Relaxed crystal structures

Mn3Zn2 (I4/mmm), relaxed in r2SCAN:
{"group": "I4/mmm", "cell": {"a": 3.091, "c": 14.967}, "sites": [["Mn", "2a", 0, 0, 0], ["Mn", "4e", 0, 0, 0.2019], ["Zn", "4e", 0, 0, 0.3982]]}

Mn3ZnGa (I4mm), relaxed in r2SCAN:
{"group": "I4mm", "cell": {"a": 3.022, "c": 15.567}, "sites": [["Mn", "2a", 0, 0, 0], ["Mn", "2a", 0, 0, 0.2005], ["Mn", "2a", 0, 0, 0.7993], ["Zn", "2a", 0, 0, 0.603], ["Ga", "2a", 0, 0, 0.3976]]}

Mn3CuZn (I4mm), relaxed in r2SCAN:
{"group": "I4mm", "cell": {"a": 3.125, "c": 14.02}, "sites": [["Mn", "2a", 0, 0, 0], ["Mn", "2a", 0, 0, 0.2089], ["Mn", "2a", 0, 0, 0.8079], ["Zn", "2a", 0, 0, 0.6036], ["Cu", "2a", 0, 0, 0.4044]]}

Mn3Zn2 (Cmcm), relaxed in r2SCAN:
{"group": "Cmcm", "cell": {"a": 3.059, "b": 21.627, "c": 4.336}, "sites": [["Zn", "4c", 0, 0.0488, 0.25], ["Mn", "4c", 0, 0.2476, 0.25], ["Mn", "4c", 0, 0.4485, 0.25], ["Mn", "4c", 0, 0.6487, 0.25], ["Zn", "4c", 0, 0.8473, 0.25]]}

Mn3Zn2 (P4/mmm), relaxed in r2SCAN:
{"group": "P4/mmm", "cell": {"a": 3.082, "c": 15.041}, "sites": [["Zn", "1a", 0, 0, 0], ["Mn", "2h", 0.5, 0.5, 0.1001], ["Mn", "2g", 0, 0, 0.1976], ["Zn", "2h", 0.5, 0.5, 0.2977], ["Mn", "2g", 0, 0, 0.3987], ["Zn", "1d", 0.5, 0.5, 0.5]]}
